Relaxed surfaces of SnPbNa2S3O12 (P213)

Miller indices refer to the conventional cell with roughly a = 10.3 Å. A slab's termination, or an adsorbate's site, needn't be the most stable one. Unless it was free, the lattice is the bulk crystal's, which may come from another functional.

A (100) slab (8 Na, 48 O, 4 Pb, 12 S and 4 Sn atoms), relaxed in r2SCAN with the first 34 atoms held:
76
Lattice="10.2866 0 0 0 10.2866 0 0 0 27.3229" pbc="T T F"
O 4.48 1.212 11.401
O 9.922 3.707 11.353
O 5.773 4.035 11.527
Na 6.793 1.649 12.012
Na 3.463 3.463 11.981
S 0.027 2.551 12.202
O 2.835 9.922 12.225
O 7.499 5.526 12.278
O 7.404 9.623 12.449
O 3.009 5.773 12.553
O 9.179 2.135 13.032
O 1.212 2.883 12.998
Sn 9.602 5.828 12.977
Pb 0.582 9.704 13.079
O 1.437 7.451 13.297
O 8.903 7.931 13.279
S 7.736 8.828 13.634
S 2.593 6.602 13.689
O 3.76 7.499 14.044
O 6.58 7.978 14.026
Pb 5.726 5.726 14.244
O 6.355 2.261 14.325
O 4.035 3.009 14.291
Sn 4.459 9.602 14.346
O 8.152 9.657 14.77
O 2.261 5.807 14.873
O 2.356 9.904 15.045
S 5.171 2.593 15.12
O 7.978 5.508 15.098
Na 8.606 1.681 15.342
Na 1.649 3.494 15.311
O 0.629 1.108 15.796
O 9.623 3.931 15.922
O 4.779 1.437 15.97
O 3.066 3.54 7.422
S 2.552 3.906 8.705
O 1.91 5.277 8.729
O 0.084 7.479 8.709
Pb 9.869 4.937 9.037
O 1.343 2.988 9.065
Sn 0.86 0.876 9.224
O 3.509 3.875 9.805
O 2.773 0.445 9.902
O 7.463 4.8 9.947
S 9.919 7.87 10.042
O 8.574 8.403 10.045
Na 3.507 6.35 10.282
O 4.452 9.181 10.615
Na 6.507 8.427 10.662
O 0.58 8.809 10.695
O 5.771 6.328 10.798
O 9.959 6.544 10.85
S 3.667 0.049 11.046
S 6.612 5.146 11.081
O 0.357 1.369 11.296
O 5.5 3.775 16.027
S 1.469 10.284 16.242
S 8.81 5.095 16.277
O 4.815 8.886 16.472
O 0.628 9.102 16.525
O 5.723 6.621 16.628
O 9.595 6.249 16.708
Na 1.364 7.003 16.661
Na 8.65 9.08 17.041
O 3.431 7.027 17.278
S 4.775 7.56 17.28
O 2.32 0.343 17.376
O 7.916 4.698 17.421
O 8.652 1.268 17.517
Sn 6.003 4.267 18.098
Pb 4.726 0.206 18.285
O 6.486 2.156 18.258
S 7.696 1.237 18.618
O 5.228 7.951 18.614
O 7.054 10.153 18.594
O 8.209 1.603 19.9

A (201) slab (24 Na, 144 O, 12 Pb, 36 S and 12 Sn atoms), relaxed in r2SCAN with the first 116 atoms held:
228
Lattice="10.2866 0 0 0 23.0016 0 0 0 30.3091" pbc="T T F"
S 8.828 10.317 11.711
Na 3.463 19.95 11.75
S 6.602 21.867 11.735
S 10.259 1.629 11.85
O 5.807 0.073 11.968
Sn 4.459 15.183 12.01
O 9.904 0.184 12.13
O 9.179 18.292 12.096
S 7.694 5.917 12.332
O 6.527 6.879 12.416
O 8.152 15.043 12.414
O 1.212 18.976 12.4
Na 6.824 2.346 12.456
Sn 0.684 4.906 12.622
O 3.707 7.299 12.646
O 7.931 9.477 12.596
O 9.657 11.146 12.591
O 5.508 11.518 12.583
O 2.135 9.133 12.732
O 2.356 15.14 12.771
O 7.499 21.662 12.938
O 7.278 4.668 12.977
O 0.364 2.283 13.126
O 4.514 2.655 13.118
O 2.787 4.324 13.113
O 8.85 6.502 13.062
Sn 5.828 8.895 13.086
O 1.383 6.922 13.293
Na 1.681 11.455 13.253
O 6.355 17.826 13.309
O 3.009 21.76 13.295
S 2.551 7.883 13.376
O 4.761 13.617 13.579
O 4.035 18.511 13.613
O 0.664 13.728 13.741
Sn 9.602 21.62 13.698
S 5.116 12.172 13.859
S 3.684 3.484 13.998
S 1.459 14.936 13.974
Na 8.606 16.853 13.959
Na 8.637 13.063 14.092
O 0.629 16.138 14.109
S 5.171 17.768 14.169
Pb 9.704 8.419 14.265
O 3.931 11.519 14.422
O 4.779 16.354 14.411
Na 1.649 18.489 14.742
S 2.593 21.994 14.681
O 1.437 22.929 14.711
O 4.48 4.395 14.825
O 0.383 4.591 14.816
O 2.883 8.065 14.792
O 6.251 12.173 14.787
Pb 5.726 20.962 14.786
O 8.903 0.364 14.909
O 7.404 2.249 14.924
O 2.835 2.617 14.857
O 7.451 8.232 15.127
O 2.308 14.769 15.182
O 2.261 20.753 15.385
O 3.76 22.638 15.4
Pb 0.582 2.04 15.523
O 1.108 10.829 15.522
O 8.026 14.937 15.517
O 5.526 18.41 15.493
O 9.623 18.606 15.484
O 7.978 20.385 15.452
O 6.58 0.073 15.598
S 7.736 1.007 15.628
Na 6.793 4.513 15.567
O 9.922 6.648 15.898
O 9.075 11.482 15.887
Pb 4.561 14.582 16.044
S 0.027 5.234 16.14
O 5.773 6.864 16.2
Na 3.494 9.938 16.217
S 6.602 8.066 16.336
S 8.828 19.518 16.311
Na 3.463 6.149 16.35
S 10.259 10.83 16.45
Sn 4.459 1.382 16.611
O 5.807 9.274 16.568
O 9.179 4.491 16.696
O 9.904 9.384 16.731
S 7.694 15.118 16.933
O 8.152 1.242 17.014
O 1.212 5.175 17
O 6.527 16.079 17.016
Na 6.824 11.546 17.056
Sn 0.684 14.107 17.223
O 3.707 16.5 17.247
O 7.931 18.678 17.196
O 9.657 20.347 17.191
O 5.508 20.719 17.183
O 2.135 18.334 17.332
O 2.356 1.339 17.371
O 7.499 7.861 17.538
O 7.278 13.868 17.577
O 0.364 11.484 17.727
O 4.514 11.855 17.718
O 2.787 13.524 17.713
O 8.85 15.703 17.663
Sn 5.828 18.095 17.687
O 6.355 4.025 17.909
O 3.009 7.959 17.895
O 1.383 16.123 17.893
Na 1.681 20.656 17.853
S 2.551 17.084 17.977
O 4.035 4.71 18.213
O 4.761 22.818 18.179
Sn 9.602 7.819 18.299
O 0.664 22.929 18.341
S 5.116 21.373 18.459
S 1.459 1.135 18.574
Na 8.606 3.052 18.559
S 3.684 12.685 18.598
Sn 4.44 6.327 7.646
O 3.325 17.496 7.963
O 3.239 21.244 8.007
O 2.445 5.701 8.056
O 1.638 0.092 8.208
O 4.43 2.821 8.204
Sn 1.862 19.388 8.294
O 6.843 3.172 8.475
O 5.173 9.547 8.498
Na 2.285 2.241 8.875
O 0.699 4.298 8.944
S 2.586 22.218 8.918
S 5.505 3.388 8.996
O 5.271 4.945 9.02
O 3.187 12.021 8.988
S 1.515 5.487 9.227
O 6.771 7.91 9.332
O 0.707 6.684 9.441
S 3.73 17.493 9.387
O 4.4 7.469 9.503
S 5.489 8.573 9.517
Na 8.742 3.848 9.59
O 5.15 17.463 9.64
O 3.529 22.994 9.707
Na 8.914 7.57 9.818
O 1.701 13.793 9.757
O 3.17 18.843 9.879
O 1.751 21.316 9.852
Pb 9.728 22.141 9.85
S 2.654 12.728 10.138
O 3.025 16.417 10.126
Pb 5.826 11.941 10.151
O 0.317 18.574 10.155
O 7.745 16.166 10.315
O 5.404 3.031 10.433
O 2.355 5.211 10.435
O 9.035 14.125 10.358
Na 1.659 9.623 10.516
O 7.443 22.014 10.534
O 8.004 11.099 10.791
O 3.849 13.391 10.837
O 6.637 14.058 10.805
Pb 0.646 15.569 10.777
O 1.098 1.622 10.913
O 8.053 5.694 10.926
O 5.384 9.219 10.869
O 9.683 9.365 10.961
S 7.899 14.872 10.97
O 2.039 11.799 11.093
Na 6.912 18.149 11.052
O 9.067 2.27 11.284
Pb 4.567 5.349 11.415
O 9.852 20.492 11.432
S 0.024 19.034 11.536
O 5.754 20.669 11.649
Na 3.67 0.737 11.864
Na 8.814 22.264 18.445
O 0.611 2.333 18.661
S 5.168 3.967 18.773
O 4.709 2.51 18.877
Pb 9.71 17.652 18.894
O 3.924 20.731 19.025
O 7.182 11.203 19.216
Na 1.768 4.853 19.257
S 2.755 8.129 19.339
O 4.54 13.637 19.348
O 0.24 13.782 19.44
O 2.91 17.308 19.383
O 6.241 21.379 19.397
Pb 5.789 7.432 19.532
O 1.493 8.944 19.504
O 8.992 9.611 19.472
O 2.861 11.903 19.518
O 2.3 0.987 19.775
Na 6.802 13.378 19.793
O 7.499 17.791 19.874
O 0.261 19.971 19.876
O 2.601 6.835 19.994
O 3.892 8.876 19.951
O 5.46 4.428 20.154
O 8.168 6.585 20.183
S 7.797 10.273 20.171
Pb 0.683 11.061 20.158
O 8.313 4.159 20.43
Pb 4.584 0.861 20.459
O 6.894 1.686 20.458
Na 3.77 15.432 20.491
O 8.672 0.008 20.602
O 6.845 9.209 20.552
O 0.007 5.539 20.669
Na 3.599 19.153 20.719
S 0.346 14.429 20.792
O 9.544 15.532 20.806
S 8.873 5.508 20.922
O 5.851 16.318 20.868
O 1.627 15.091 20.977
S 6.659 17.515 21.082
O 8.33 10.981 21.321
O 0.128 18.057 21.289
S 0.362 19.614 21.313
S 7.73 0.783 21.391
O 5.843 18.704 21.365
Na 7.428 20.761 21.434
O 0.029 13.455 21.811
O 1.699 19.829 21.834
Sn 7.005 3.614 22.015
O 9.573 20.18 22.106
O 6.781 22.909 22.101
O 8.383 1.758 22.302
O 8.469 5.505 22.346
O 7.588 17.301 22.253
Sn 9.583 16.675 22.663

A (211) slab (24 Na, 144 O, 12 Pb, 36 S and 12 Sn atoms), relaxed in r2SCAN with the first 82 atoms held:
228
Lattice="14.5475 0 0 0 17.817 0 0 0 27.3352" pbc="T T F"
O 6 1.952 11.432
Na 0 3.94 11.44
Sn 4.605 5.544 11.526
O 6.025 10.847 11.5
Na 0 12.83 11.491
Pb 4.46 14.511 11.61
O 8.843 4.317 11.747
O 8.956 13.339 11.795
O 12.611 8.568 11.92
O 8.263 6.652 12.027
O 8.266 15.63 12
O 12.658 17.524 11.952
Na 10.911 3.082 12.085
Sn 10.911 7.124 12.085
O 13.221 10.889 12.115
Na 10.911 11.937 12.085
Pb 10.911 15.856 12.085
O 13.319 2.013 12.246
O 6.586 4.908 12.346
O 0.339 9.138 12.437
O 6.658 13.83 12.358
O 5.573 16.786 12.409
S 8.046 5.269 12.525
O 5.527 7.891 12.464
O 2.068 12.1 12.543
O 0.388 0.222 12.597
S 8.075 14.233 12.553
S 13.535 0.639 12.709
O 1.954 3.199 12.665
S 13.497 9.554 12.652
O 7.981 0.59 12.982
O 8.032 9.506 13.035
O 3.298 17.083 13.119
O 3.249 8.327 13.165
O 4.253 3.567 13.316
O 4.325 12.468 13.299
O 13.806 14.266 13.309
O 13.822 5.205 13.375
Na 1.304 6.891 13.432
Na 1.26 15.818 13.457
S 4.649 8.294 13.595
O 10.203 8.568 13.64
Sn 6.306 11.483 13.626
S 4.688 17.147 13.583
Pb 6.45 2.633 13.709
S 2.865 12.517 13.7
O 10.152 17.524 13.665
S 2.835 3.615 13.761
O 11.637 13.339 13.923
S 9.058 0.639 14.046
O 5.011 0.713 14.02
O 11.652 4.317 14.045
O 8.338 5.205 13.961
S 9.126 9.554 14.041
O 5.032 9.691 14.037
O 8.403 14.266 13.98
O 9.567 2.013 14.09
O 13.173 9.506 14.103
O 9.729 10.889 14.071
O 2.572 13.891 14.118
O 13.152 0.59 14.173
O 2.508 4.95 14.268
S 12.725 5.269 14.346
S 12.734 14.233 14.306
O 12.184 6.652 14.407
O 12.159 15.63 14.417
O 4.865 7.4 14.737
O 4.963 16.195 14.663
O 2.648 11.585 14.838
O 2.644 2.629 14.894
Pb 0 2.633 15.136
O 8.455 0.222 15.314
Sn 0 11.483 15.302
O 8.618 9.138 15.352
Na 9.606 12.83 15.531
Na 9.651 3.94 15.557
O 13.274 13.83 15.631
Na 7.274 15.818 15.64
O 13.299 4.908 15.7
Na 7.274 6.891 15.691
Sn 11.878 17.422 15.726
Pb 11.734 8.572 15.809
O 14.493 10.354 7.518
Pb 12.025 2.49 7.565
O 14.174 1.665 7.77
O 4.831 6.218 7.825
O 5.31 16.068 7.868
O 1.975 1.141 7.965
O 1.254 3.444 8.003
Pb 3.564 4.007 8.022
O 6.958 7.356 8.148
O 2.239 9.927 8.243
O 6.821 4.908 8.305
Na 3.818 8.32 8.337
O 6.993 14.355 8.309
O 9.528 1.084 8.411
S 0.926 2.056 8.422
Pb 13.334 8.048 8.378
Na 3.493 17.361 8.388
O 12.983 4.416 8.489
S 6.163 6.182 8.5
Sn 2.909 12.617 8.544
S 0.864 10.302 8.645
O 1.466 15.646 8.558
O 9.136 9.393 8.677
O 13.233 13.865 8.73
O 0.954 6.627 8.786
S 5.804 15.034 8.756
O 6.255 2.119 9.046
O 10.664 4.205 8.993
O 10.785 13.753 9.009
O 11.554 9.423 9.083
O 4.68 14.089 9.127
O 6.312 11.729 9.284
Na 8.654 12.763 9.277
O 11.719 0.946 9.402
Na 8.399 3.402 9.385
O 11.807 6.331 9.447
O 1.025 11.618 9.375
S 11.922 4.851 9.461
Sn 13.542 17.016 9.531
O 5.133 9.635 9.649
S 10.207 9.609 9.648
S 12.083 14.057 9.575
S 10.205 0.838 9.679
O 2.724 5.252 9.724
O 0.323 9.334 9.652
O 0.767 1.991 9.892
O 12.036 15.625 9.896
O 4.21 1.213 9.995
S 1.789 6.434 9.975
O 5.88 6.38 10.01
S 1.709 15.382 9.964
S 5.304 2.183 10.137
S 5.402 11.002 10.131
O 6.061 15.638 10.15
O 4.673 3.572 10.182
O 2.686 7.58 10.225
O 2.115 13.941 10.199
O 9.94 17.302 10.236
O 10.072 10.92 10.284
O 4.065 11.698 10.299
Pb 7.391 8.449 10.452
O 2.8 16.248 10.48
O 9.818 1.838 10.675
O 9.972 8.539 10.732
O 12.279 4.396 10.809
O 0.49 15.589 10.806
O 12.244 13.473 10.929
Sn 7.291 17.36 10.903
O 1.009 6.106 11.174
Na 2.216 9.628 11.235
Na 2.301 0.909 11.355
Na 3.9 5.782 15.905
O 1.624 7.41 15.925
Na 3.582 14.962 15.892
Pb 3.625 9.781 16.034
O 1.53 16.081 15.97
O 6.191 5.041 16.329
O 0.927 0.587 16.404
O 0.947 9.684 16.379
O 5.157 11.632 16.36
Sn 3.709 1.346 16.506
O 9.255 6.038 16.614
O 13.902 7.872 16.732
O 12.876 10.864 16.728
O 13.832 16.638 16.67
O 12.783 1.83 16.759
O 5.266 2.9 16.821
O 7.668 3.143 16.779
S 0.791 8.234 16.79
S 0.75 16.987 16.803
O 7.499 11.902 16.991
S 6.406 3.816 17.089
O 10.519 11.281 17.154
O 8.789 14.686 17.24
O 11.177 15.054 17.247
S 6.117 12.224 17.293
O 0.982 12.508 17.311
O 5.904 13.696 17.326
O 0.513 3.499 17.449
O 2.641 4.695 17.36
O 6.178 8.708 17.441
Na 8.532 9.902 17.434
Na 8.521 0.916 17.456
O 11.659 3.805 17.638
O 4.191 16.3 17.625
O 10.608 1.686 17.826
S 11.83 11.174 17.799
S 11.905 2.326 17.883
Sn 13.137 5.31 17.851
S 9.735 6.573 17.883
O 11.238 6.566 17.897
Pb 13.308 14.4 17.883
O 6.62 16.459 17.937
O 4.432 7.099 17.961
S 9.913 15.389 17.988
O 9.688 16.82 17.969
S 1.847 3.741 18.125
O 2.514 2.396 18.169
O 9.272 7.921 18.151
O 1.215 8.152 18.209
O 2.902 11.301 18.24
O 1.078 16.861 18.243
S 5.459 7.993 18.488
O 12.217 12.439 18.46
S 5.25 16.816 18.515
O 5.168 0.446 18.649
Na 0.186 1.395 18.603
O 6.382 4.148 18.574
S 1.671 12.18 18.583
O 5.848 11.719 18.713
O 11.879 10.065 18.751
Na 2.488 6.399 18.915
O 9.258 5.66 19.009
Na 14.082 9.631 18.996
O 12.627 2.147 19.138
Pb 7.279 14.586 19.117
O 2.192 13.399 19.204
Na 2.732 15.582 19.241
O 6.412 7.244 19.366
O 4.751 8.986 19.402
O 9.926 14.842 19.35
O 1.603 4.241 19.476
O 0.823 11.415 19.484
O 5.152 16.082 19.808
Sn 4.258 10.999 19.904
Sn 7.387 5.378 19.975

A (211) slab (40 Na, 240 O, 20 Pb, 60 S and 20 Sn atoms), relaxed in r2SCAN with the first 82 atoms held:
380
Lattice="14.5475 0 0 0 17.817 0 0 0 35.7342" pbc="T T F"
O 13.274 13.83 15.631
Na 7.274 15.818 15.64
O 13.299 4.908 15.7
Na 7.274 6.891 15.691
Sn 11.878 17.422 15.726
Pb 11.734 8.572 15.809
O 1.569 16.195 15.947
O 1.682 7.4 15.994
O 5.337 2.629 16.12
O 0.989 0.713 16.226
O 0.993 9.691 16.2
O 5.384 11.585 16.151
Sn 3.637 1.185 16.284
O 5.947 4.95 16.315
Na 3.637 5.998 16.284
Pb 3.637 9.917 16.284
Na 3.637 14.96 16.284
O 6.045 13.891 16.446
O 13.86 16.786 16.545
O 7.612 3.199 16.637
O 13.931 7.891 16.558
O 12.847 10.847 16.608
O 12.8 1.952 16.664
O 9.342 6.161 16.743
S 0.772 17.147 16.725
S 0.802 8.294 16.752
O 7.661 12.1 16.796
S 6.223 3.615 16.852
S 6.261 12.517 16.908
O 9.228 15.077 16.865
O 0.758 3.567 17.235
O 0.708 12.468 17.181
O 10.572 11.144 17.318
O 10.523 2.388 17.364
O 11.598 6.529 17.499
O 6.532 8.327 17.508
O 11.527 15.445 17.516
Na 8.578 0.952 17.631
O 6.548 17.083 17.574
Na 8.534 9.879 17.657
S 11.923 2.355 17.795
O 2.929 2.629 17.839
Sn 13.58 5.544 17.825
S 11.962 11.208 17.783
S 10.139 6.578 17.899
O 2.878 11.585 17.864
Pb 13.724 14.511 17.909
S 10.109 15.493 17.961
O 4.363 7.4 18.122
S 1.852 3.615 18.24
O 12.306 3.752 18.236
O 1.129 8.327 18.18
S 1.784 12.517 18.245
O 12.285 12.591 18.22
O 4.378 16.195 18.244
O 1.065 17.083 18.161
O 5.899 3.567 18.302
O 2.456 4.95 18.27
O 9.846 7.952 18.318
O 2.293 13.891 18.29
O 5.878 12.468 18.373
S 5.46 8.294 18.506
O 9.781 16.828 18.468
S 5.451 17.147 18.545
O 4.91 0.713 18.607
O 4.886 9.691 18.617
O 12.139 1.461 18.936
O 12.237 10.256 18.862
O 9.922 5.646 19.037
O 9.918 14.507 19.094
Pb 7.274 14.511 19.335
Sn 7.274 5.544 19.502
O 1.181 12.1 19.514
O 1.344 3.199 19.551
Na 2.333 6.891 19.731
O 6 7.891 19.831
Na 0 9.879 19.839
Na 2.377 15.818 19.756
Na 0 0.952 19.89
Sn 4.605 11.483 19.925
O 6.025 16.786 19.899
Pb 4.46 2.633 20.009
O 14.525 9.879 7.574
Pb 12.062 2.605 7.75
O 5.178 6.128 7.754
O 2.244 1.556 7.933
O 14.386 1.892 7.886
Sn 3.036 12.86 7.944
O 7.078 14.376 7.963
O 5.764 16.453 7.96
Pb 3.291 4.079 8.101
O 2.357 9.874 8.117
O 1.782 16.1 8.213
O 1.094 11.916 8.328
O 10.674 9.27 8.411
S 1.042 10.415 8.442
Na 3.889 17.786 8.419
O 7.202 7.317 8.451
O 9.468 1.376 8.616
Na 3.866 8.205 8.601
S 6.036 15.165 8.568
S 1.055 1.903 8.737
O 5.352 2.096 8.695
S 6.262 6.217 8.74
O 4.757 14.39 8.745
O 13.057 13.508 8.841
O 10.657 4.235 9.046
O 13.039 4.32 8.983
O 6.911 4.95 8.991
O 10.612 13.704 9.055
O 2.627 5.991 9.215
O 0.536 7.176 9.219
Pb 13.192 8.657 9.221
O 5.305 10.075 9.22
O 1.29 3.267 9.298
Na 8.448 12.882 9.348
Sn 13.614 17.008 9.285
O 11.688 1.131 9.531
O 8.865 10.506 9.515
O 11.788 6.337 9.606
S 11.922 13.975 9.613
O 2.148 14.095 9.572
S 1.879 15.578 9.563
Na 8.435 3.448 9.743
S 11.836 4.866 9.714
S 10.154 9.797 9.659
O 12.038 15.532 9.748
S 10.193 0.996 9.825
O 3.752 11.866 9.806
O 0.863 0.939 9.853
O 0.633 10.153 9.864
S 5.052 2.355 10.1
O 5.58 6.717 10.057
S 1.659 6.763 10.079
S 5.042 11.175 10.145
O 6.422 15.4 10.06
O 4.319 3.694 10.17
O 6.129 12.152 10.228
O 9.933 17.395 10.218
O 0.593 15.752 10.324
O 2.963 16.253 10.325
O 11.155 10.583 10.379
Pb 7.303 8.629 10.546
Na 14.334 12.444 10.535
O 2.454 7.905 10.571
O 9.784 8.583 10.577
O 4.211 1.297 10.658
O 9.83 1.864 10.946
O 6.293 2.494 10.923
O 12.024 13.522 11.029
Sn 7.291 17.261 11.011
O 11.935 4.462 11.119
Na 14.481 3.966 11.229
O 1.191 5.942 11.202
Pb 4.586 14.453 11.256
O 4.831 10.6 11.532
Na 2.369 0.514 11.621
Sn 4.475 5.793 11.635
Na 2.243 9.894 11.695
O 12.999 17.45 11.686
O 8.224 6.59 11.782
O 12.721 8.56 11.933
O 8.894 13.318 11.907
Pb 10.964 15.905 11.912
Sn 10.767 7.205 11.968
O 8.363 15.659 12.022
O 8.605 4.211 12.069
O 13.501 10.856 12.16
Na 10.962 11.907 12.238
O 13.637 1.916 12.284
O 5.486 16.651 12.38
Na 10.736 3.108 12.505
O 6.417 5.099 12.485
S 7.898 5.39 12.586
O 5.373 7.842 12.56
O 2.119 12.233 12.583
O 6.652 14.001 12.574
S 13.704 0.508 12.673
S 13.563 9.512 12.724
S 8.094 14.289 12.654
O 0.383 8.994 12.816
O 0.53 0.036 12.867
O 1.747 3.239 12.879
O 7.97 9.34 13.114
O 7.881 0.464 13.176
Sn 6.109 11.356 13.246
Pb 6.435 2.55 13.339
O 4.137 3.456 13.284
O 3.266 16.802 13.281
O 13.723 5.03 13.38
Na 1.28 6.826 13.41
O 13.673 14.495 13.352
O 3.186 8.301 13.522
O 4.314 12.623 13.559
Na 1.203 15.673 13.596
S 4.679 17.033 13.597
O 10.211 8.604 13.699
O 10.19 17.703 13.701
S 2.791 3.609 13.842
S 4.627 8.244 13.768
S 2.837 12.555 13.811
O 4.89 0.669 13.878
O 13.02 0.426 14.023
O 8.227 5.599 14.003
O 11.64 13.272 13.987
S 9.056 9.514 14.088
O 13.025 9.615 14.14
O 9.571 10.891 14.096
O 8.501 14.388 14.061
S 9 0.635 14.166
O 11.493 4.444 14.203
O 5.063 9.647 14.175
O 9.315 2.075 14.251
O 2.58 4.954 14.389
S 12.678 5.289 14.367
O 12.313 6.718 14.397
O 2.426 13.834 14.398
S 12.641 14.273 14.351
O 11.904 15.567 14.594
O 2.578 11.463 14.821
O 5.105 16.236 14.754
Pb 0.004 2.635 14.908
O 4.954 7.375 14.907
O 2.607 2.627 15.008
Sn 14.541 11.437 15.134
Na 9.481 4.063 15.432
O 8.63 9.094 15.439
Na 9.591 12.821 15.358
O 8.549 0.114 15.469
O 8.894 10.384 20.049
O 9.017 1.5 20.344
Pb 10.945 3.961 20.329
Na 10.939 8.987 20.292
Sn 10.919 13.015 20.294
Na 10.949 0.064 20.361
O 12.606 5.712 20.49
O 12.637 14.447 20.526
O 8.197 3.755 20.599
O 6.601 10.753 20.738
O 8.159 12.624 20.689
O 5.298 14.018 20.75
O 13.229 16.788 20.651
O 6.677 1.868 20.836
O 5.414 5.05 20.762
O 13.388 7.973 20.815
S 8.044 11.163 20.945
O 0.402 6.103 21.001
O 1.933 0.054 21.071
S 8.075 2.343 21.082
O 0.341 15.058 21.122
S 13.576 6.57 21.191
S 13.488 15.463 21.205
O 1.804 9.027 21.254
O 7.953 6.573 21.423
O 8.081 15.612 21.381
O 4.218 0.465 21.732
O 13.857 2.322 21.719
Na 1.148 3.912 21.738
Na 1.249 12.747 21.729
O 4.141 9.346 21.811
O 13.842 11.135 21.913
Sn 6.32 17.453 21.944
O 3.361 4.971 22.016
O 3.213 14.223 21.985
O 10.194 14.558 22.011
S 4.811 5.19 22.133
O 10.103 5.615 22.051
Pb 6.385 8.526 22.071
S 4.681 14.208 22.071
S 2.777 0.54 22.156
S 2.74 9.515 22.268
O 8.354 10.905 22.358
S 9.113 15.505 22.446
O 11.738 1.422 22.5
O 2.485 1.93 22.517
O 8.346 2.319 22.531
S 9.009 6.503 22.501
O 11.737 10.118 22.587
O 2.503 10.917 22.625
O 5.091 15.575 22.61
S 12.82 2.379 22.746
O 5.087 6.548 22.661
O 13.293 6.484 22.697
O 9.511 7.861 22.716
O 13.1 15.495 22.688
O 9.719 16.816 22.694
O 12.245 3.769 22.764
O 12.074 12.504 22.842
S 12.72 11.169 22.851
O 5.394 4.162 23.014
O 5.157 13.199 23.027
O 2.581 17.488 23.369
O 2.531 8.665 23.515
Na 7.469 12.759 23.644
O 8.387 5.954 23.719
Pb 14.454 8.539 23.663
O 8.503 14.944 23.667
Sn 14.307 17.142 23.83
Na 9.752 1.007 23.901
Na 9.711 9.827 23.943
Na 3.426 3.39 24.026
Na 7.414 3.848 24.03
O 13.463 2.116 24.077
Sn 11.787 5.573 24.051
O 13.305 10.936 24.24
Pb 11.529 14.347 24.199
O 1.316 4.233 24.429
Na 3.915 11.739 24.354
O 0.878 15.435 24.618
Pb 3.582 15.786 24.557
O 6.339 11.084 24.794
O 9.43 12.039 24.811
O 1.628 13.171 24.837
O 5.17 17.624 24.831
O 0.77 6.549 24.953
O 5.174 9.011 25.001
O 13.799 13.663 25.048
Sn 3.627 7.39 25.072
O 7.595 9.005 25.098
O 12.68 7.77 25.219
O 13.652 4.797 25.273
S 0.581 5.118 25.323
S 0.627 14.112 25.328
O 7.55 17.79 25.318
O 11.095 3.491 25.395
S 6.391 9.77 25.425
O 12.813 16.438 25.375
O 11.5 0.666 25.551
S 6.201 0.282 25.756
O 8.86 2.695 25.814
O 2.61 10.603 25.801
Na 8.291 15.658 25.83
O 6.012 1.754 25.938
O 4.191 4.523 25.873
Na 8.446 6.765 25.874
O 6.097 14.659 25.909
O 0.466 9.437 25.997
O 11.561 9.752 26.06
O 10.506 16.344 26.056
O 0.803 0.122 26.222
O 6.626 4.565 26.204
S 9.665 12.419 26.206
S 11.71 17.151 26.18
Pb 12.961 2.426 26.291
O 10.497 7.629 26.26
S 11.793 8.273 26.328
S 10.001 3.475 26.438
Sn 13.056 11.244 26.387
O 11.153 12.494 26.429
O 4.338 13.049 26.353
S 1.806 9.726 26.64
O 9.073 13.693 26.558
O 9.519 4.815 26.739
O 0.992 4.967 26.739
S 5.271 4.984 26.762
O 2.474 8.377 26.769
O 0.799 14.334 26.782
O 3.034 17.143 26.835
O 5.27 6.435 26.908
O 6.308 9.943 26.933
S 5.398 13.878 26.918
Na 0.085 7.348 27.127
O 9.101 11.343 27.114
O 6.018 17.466 27.131
Na 2.28 12.495 27.165
S 1.823 0.212 27.279
O 2.339 1.565 27.45
Na 2.741 3.725 27.509
O 12.211 17.298 27.541
Pb 7.252 2.828 27.571
O 10.517 2.773 27.611
O 12.499 8.11 27.594
Na 14.184 16.163 27.595
O 6.352 13.05 27.717
O 4.735 14.812 27.924
O 1.578 10.321 27.953
O 5.137 4.26 28.059
Sn 7.329 11.204 28.292
Sn 4.442 16.853 28.439
O 1.337 17.442 28.527

A (100) slab (8 Na, 48 O, 4 Pb, 12 S and 4 Sn atoms), relaxed in r2SCAN with the first 36 atoms held:
76
Lattice="10.2866 0 0 0 10.2866 0 0 0 27.3764" pbc="T T F"
O 8.85 2.308 11.481
O 1.383 2.787 11.499
Pb 9.704 4.561 11.699
O 1.108 7.278 11.746
Sn 0.684 0.684 11.801
O 9.075 8.026 11.78
O 7.278 0.629 12.225
O 2.883 4.48 12.329
O 2.787 0.383 12.5
O 7.451 4.779 12.553
S 10.259 7.694 12.576
Na 3.494 6.793 12.766
Na 6.824 8.606 12.797
O 4.514 9.179 13.251
O 5.807 6.355 13.377
O 0.364 8.85 13.425
O 9.904 6.527 13.473
S 3.684 0.027 13.667
S 6.602 5.171 13.709
O 0.383 1.383 13.904
O 4.48 1.212 13.999
O 9.922 3.707 13.952
O 5.773 4.035 14.125
Na 6.793 1.649 14.611
Na 3.463 3.463 14.579
S 0.027 2.551 14.801
O 2.835 9.922 14.823
O 7.499 5.526 14.876
O 7.404 9.623 15.048
O 3.009 5.773 15.152
O 9.179 2.135 15.631
O 1.212 2.883 15.596
Sn 9.602 5.828 15.576
Pb 0.582 9.704 15.678
O 1.437 7.451 15.896
O 8.903 7.931 15.877
O 7.888 5.558 7.504
O 9.581 7.036 8.533
S 8.898 5.743 8.608
O 5.701 7.265 8.608
O 9.81 4.633 8.742
Sn 6.131 5.161 8.809
O 4.146 9.071 9.128
Na 1.715 6.696 9.56
S 4.93 7.978 9.713
Na 8.143 8.462 9.721
O 7.96 5.776 9.851
O 2.108 4.559 10.043
O 8.391 0.395 10.081
O 6.706 2.118 10.385
O 4.069 6.991 10.382
O 5.955 8.537 10.63
O 3.689 2.857 10.694
Pb 4.791 0.76 10.835
S 7.808 1.345 11.026
S 2.557 3.703 11.13
S 7.73 8.846 16.246
S 2.478 6.488 16.351
Pb 5.496 5.904 16.541
O 4.332 3.394 16.746
O 6.597 8 16.683
O 6.218 1.848 16.994
O 3.581 7.262 16.991
O 1.896 5.538 17.296
O 8.178 9.702 17.334
O 2.326 0.633 17.526
S 5.357 2.835 17.664
Na 2.144 3.319 17.655
Na 8.572 1.553 17.816
O 6.141 3.927 18.248
Sn 4.155 0.018 18.567
O 0.476 9.777 18.634
S 1.388 0.599 18.769
O 0.705 1.893 18.843
O 4.585 2.122 18.768
O 2.399 0.414 19.872
